Relaxed surfaces of Ti3Mg4N6 (R-3m)

Miller indices refer to the conventional cell with roughly a = 3.0 Å, c = 52.7 Å. A slab's termination, or an adsorbate's site, needn't be the most stable one. Unless it was free, the lattice is the bulk crystal's, which may come from another functional.

A (0001) slab (4 Mg, 6 N and 3 Ti atoms), relaxed in r2SCAN:
13
Lattice="3.0202 0 0 -1.5101 2.6156 0 0 0 29.4841" pbc="T T F"
Mg 0 0 7.354
N 0 1.744 8.571
Ti 1.51 0.872 9.789
N 0 0 10.904
Mg 0 1.744 12.269
N 1.51 0.872 13.594
Ti 0 0 14.742
N 0 1.744 15.89
Mg 1.51 0.872 17.215
N 0 0 18.58
Ti 0 1.744 19.695
N 1.51 0.872 20.913
Mg 0 0 22.13

A (0001) slab with Cl added as an adsorbate (1 Cl, 12 Mg, 18 N and 9 Ti atoms), relaxed in r2SCAN with the first 30 atoms held:
40
Lattice="0 5.2312 0 -4.5303 2.6156 0 0 0 29.4841" pbc="T T F"
Mg 0 0 6.104
Mg -1.51 2.616 6.104
Mg -3.02 5.231 6.104
N -3.02 1.744 7.321
N 0 1.744 7.321
N -1.51 4.359 7.321
Ti -1.51 0.872 8.539
Ti -3.02 3.487 8.539
Ti 0 3.487 8.539
N 0 0 9.654
N -1.51 2.616 9.654
N -3.02 5.231 9.654
Mg -3.02 1.744 11.019
Mg 0 1.744 11.019
Mg -1.51 4.359 11.019
N -1.51 0.872 12.344
N -3.02 3.487 12.344
N 0 3.487 12.344
Ti 0 0 13.492
Ti -1.51 2.616 13.492
Ti -3.02 5.231 13.492
N -3.02 1.744 14.64
N 0 1.744 14.64
N -1.51 4.359 14.64
Mg -1.51 0.872 15.965
Mg -3.02 3.487 15.965
Mg 0 3.487 15.965
N 0 0 17.33
N -1.51 2.616 17.33
N -3.02 5.231 17.33
Ti -3.019 1.743 18.431
Ti -4.529 4.359 18.431
Ti -1.509 4.359 18.454
N -1.51 0.88 19.691
N -3.027 3.483 19.691
N -4.523 6.099 19.691
Mg -1.51 2.633 20.825
Mg -3.005 5.222 20.825
Mg -0.015 5.223 20.825
Cl -1.51 4.359 22.634

A (0001) slab with Cl added as an adsorbate (1 Cl, 12 Mg, 18 N and 9 Ti atoms), relaxed in r2SCAN with the first 30 atoms held:
40
Lattice="0 5.2312 0 -4.5303 2.6156 0 0 0 29.4841" pbc="T T F"
Mg 0 0 6.104
Mg -1.51 2.616 6.104
Mg -3.02 5.231 6.104
N -3.02 1.744 7.321
N 0 1.744 7.321
N -1.51 4.359 7.321
Ti -1.51 0.872 8.539
Ti -3.02 3.487 8.539
Ti 0 3.487 8.539
N 0 0 9.654
N -1.51 2.616 9.654
N -3.02 5.231 9.654
Mg -3.02 1.744 11.019
Mg 0 1.744 11.019
Mg -1.51 4.359 11.019
N -1.51 0.872 12.344
N -3.02 3.487 12.344
N 0 3.487 12.344
Ti 0 0 13.492
Ti -1.51 2.616 13.492
Ti -3.02 5.231 13.492
N -3.02 1.744 14.64
N 0 1.744 14.64
N -1.51 4.359 14.64
Mg -1.51 0.872 15.965
Mg -3.02 3.487 15.965
Mg 0 3.487 15.965
N 0 0 17.33
N -1.51 2.616 17.33
N -3.02 5.231 17.33
Ti -0.002 1.742 18.435
Ti -1.51 4.359 18.439
Ti -3.018 6.973 18.435
N -1.51 6.102 19.639
N -3.02 3.487 19.735
N -0.001 3.487 19.735
Mg -1.51 2.577 20.821
Mg -2.992 5.246 20.818
Mg -0.028 5.246 20.818
Cl -1.51 6.053 22.694

A (0001) slab with OH added as an adsorbate (1 H, 12 Mg, 18 N, 1 O and 9 Ti atoms), relaxed in r2SCAN with the first 30 atoms held:
41
Lattice="0 5.2312 0 -4.5303 2.6156 0 0 0 29.4841" pbc="T T F"
Mg 0 0 6.104
Mg -1.51 2.616 6.104
Mg -3.02 5.231 6.104
N -3.02 1.744 7.321
N 0 1.744 7.321
N -1.51 4.359 7.321
Ti -1.51 0.872 8.539
Ti -3.02 3.487 8.539
Ti 0 3.487 8.539
N 0 0 9.654
N -1.51 2.616 9.654
N -3.02 5.231 9.654
Mg -3.02 1.744 11.019
Mg 0 1.744 11.019
Mg -1.51 4.359 11.019
N -1.51 0.872 12.344
N -3.02 3.487 12.344
N 0 3.487 12.344
Ti 0 0 13.492
Ti -1.51 2.616 13.492
Ti -3.02 5.231 13.492
N -3.02 1.744 14.64
N 0 1.744 14.64
N -1.51 4.359 14.64
Mg -1.51 0.872 15.965
Mg -3.02 3.487 15.965
Mg 0 3.487 15.965
N 0 0 17.33
N -1.51 2.616 17.33
N -3.02 5.231 17.33
Ti -1.51 4.357 18.427
Ti 0 1.741 18.452
Ti -3.02 6.973 18.453
N -1.51 0.892 19.66
N -3.038 3.477 19.66
N -4.512 6.093 19.66
Mg -1.51 2.673 20.874
Mg -2.97 5.201 20.873
Mg -0.051 5.202 20.873
O -1.51 4.36 22.015
H -1.51 4.361 22.973

A (0001) slab with OH added as an adsorbate (1 H, 12 Mg, 18 N, 1 O and 9 Ti atoms), relaxed in r2SCAN with the first 30 atoms held:
41
Lattice="0 5.2312 0 -4.5303 2.6156 0 0 0 29.4841" pbc="T T F"
Mg 0 0 6.104
Mg -1.51 2.616 6.104
Mg -3.02 5.231 6.104
N -3.02 1.744 7.321
N 0 1.744 7.321
N -1.51 4.359 7.321
Ti -1.51 0.872 8.539
Ti -3.02 3.487 8.539
Ti 0 3.487 8.539
N 0 0 9.654
N -1.51 2.616 9.654
N -3.02 5.231 9.654
Mg -3.02 1.744 11.019
Mg 0 1.744 11.019
Mg -1.51 4.359 11.019
N -1.51 0.872 12.344
N -3.02 3.487 12.344
N 0 3.487 12.344
Ti 0 0 13.492
Ti -1.51 2.616 13.492
Ti -3.02 5.231 13.492
N -3.02 1.744 14.64
N 0 1.744 14.64
N -1.51 4.359 14.64
Mg -1.51 0.872 15.965
Mg -3.02 3.487 15.965
Mg 0 3.487 15.965
N 0 0 17.33
N -1.51 2.616 17.33
N -3.02 5.231 17.33
Ti -0.007 1.738 18.442
Ti -1.51 4.366 18.443
Ti -3.013 6.969 18.442
N -1.51 0.871 19.561
N -3.02 3.488 19.734
N 0 3.488 19.734
Mg -0.06 0.035 20.868
Mg -1.51 2.546 20.869
Mg -2.96 5.266 20.868
O -1.51 6.102 22.094
H -1.51 6.091 23.056

A (0001) slab (12 Mg, 18 N and 9 Ti atoms), relaxed in HSE06+D4 with the first 30 atoms held:
39
Lattice="0 5.2312 0 -4.5303 2.6156 0 0 0 29.4841" pbc="T T F"
Mg 0 0 6.104
Mg -1.51 2.616 6.104
Mg -3.02 5.231 6.104
N -3.02 1.744 7.321
N 0 1.744 7.321
N -1.51 4.359 7.321
Ti -1.51 0.872 8.539
Ti -3.02 3.487 8.539
Ti 0 3.487 8.539
N 0 0 9.654
N -1.51 2.616 9.654
N -3.02 5.231 9.654
Mg -3.02 1.744 11.019
Mg 0 1.744 11.019
Mg -1.51 4.359 11.019
N -1.51 0.872 12.344
N -3.02 3.487 12.344
N 0 3.487 12.344
Ti 0 0 13.492
Ti -1.51 2.616 13.492
Ti -3.02 5.231 13.492
N -3.02 1.744 14.64
N 0 1.744 14.64
N -1.51 4.359 14.64
Mg -1.51 0.872 15.965
Mg -3.02 3.487 15.965
Mg 0 3.487 15.965
N 0 0 17.33
N -1.51 2.616 17.33
N -3.02 5.231 17.33
Ti -3.02 1.744 18.422
Ti 0 1.744 18.422
Ti -1.51 4.359 18.422
N -1.51 0.872 19.615
N -3.02 3.487 19.615
N 0 3.487 19.615
Mg 0 0 20.844
Mg -1.51 2.616 20.844
Mg -3.02 5.231 20.844

A (0001) slab with Cl added as an adsorbate (1 Cl, 12 Mg, 18 N and 9 Ti atoms), relaxed in HSE06+D4 with the first 30 atoms held:
40
Lattice="0 5.2312 0 -4.5303 2.6156 0 0 0 29.4841" pbc="T T F"
Mg 0 0 6.104
Mg -1.51 2.616 6.104
Mg -3.02 5.231 6.104
N -3.02 1.744 7.321
N 0 1.744 7.321
N -1.51 4.359 7.321
Ti -1.51 0.872 8.539
Ti -3.02 3.487 8.539
Ti 0 3.487 8.539
N 0 0 9.654
N -1.51 2.616 9.654
N -3.02 5.231 9.654
Mg -3.02 1.744 11.019
Mg 0 1.744 11.019
Mg -1.51 4.359 11.019
N -1.51 0.872 12.344
N -3.02 3.487 12.344
N 0 3.487 12.344
Ti 0 0 13.492
Ti -1.51 2.616 13.492
Ti -3.02 5.231 13.492
N -3.02 1.744 14.64
N 0 1.744 14.64
N -1.51 4.359 14.64
Mg -1.51 0.872 15.965
Mg -3.02 3.487 15.965
Mg 0 3.487 15.965
N 0 0 17.33
N -1.51 2.616 17.33
N -3.02 5.231 17.33
Ti -3.019 1.743 18.403
Ti -4.53 4.359 18.403
Ti -1.509 4.359 18.449
N -1.51 0.876 19.631
N -3.024 3.485 19.631
N -4.527 6.101 19.631
Mg -1.51 2.622 20.799
Mg -3.015 5.228 20.799
Mg -0.005 5.228 20.799
Cl -1.51 4.359 22.565

A (0001) slab with OH added as an adsorbate (1 H, 12 Mg, 18 N, 1 O and 9 Ti atoms), relaxed in HSE06+D4 with the first 30 atoms held:
41
Lattice="0 5.2312 0 -4.5303 2.6156 0 0 0 29.4841" pbc="T T F"
Mg 0 0 6.104
Mg -1.51 2.616 6.104
Mg -3.02 5.231 6.104
N -3.02 1.744 7.321
N 0 1.744 7.321
N -1.51 4.359 7.321
Ti -1.51 0.872 8.539
Ti -3.02 3.487 8.539
Ti 0 3.487 8.539
N 0 0 9.654
N -1.51 2.616 9.654
N -3.02 5.231 9.654
Mg -3.02 1.744 11.019
Mg 0 1.744 11.019
Mg -1.51 4.359 11.019
N -1.51 0.872 12.344
N -3.02 3.487 12.344
N 0 3.487 12.344
Ti 0 0 13.492
Ti -1.51 2.616 13.492
Ti -3.02 5.231 13.492
N -3.02 1.744 14.64
N 0 1.744 14.64
N -1.51 4.359 14.64
Mg -1.51 0.872 15.965
Mg -3.02 3.487 15.965
Mg 0 3.487 15.965
N 0 0 17.33
N -1.51 2.616 17.33
N -3.02 5.231 17.33
Ti 0 1.742 18.43
Ti -1.51 4.358 18.412
Ti -3.02 6.973 18.431
N -1.51 0.889 19.601
N -3.035 3.479 19.602
N -4.516 6.095 19.602
Mg -1.51 2.666 20.849
Mg -2.975 5.205 20.849
Mg -0.045 5.206 20.849
O -1.51 4.358 21.956
H -1.51 4.358 22.912
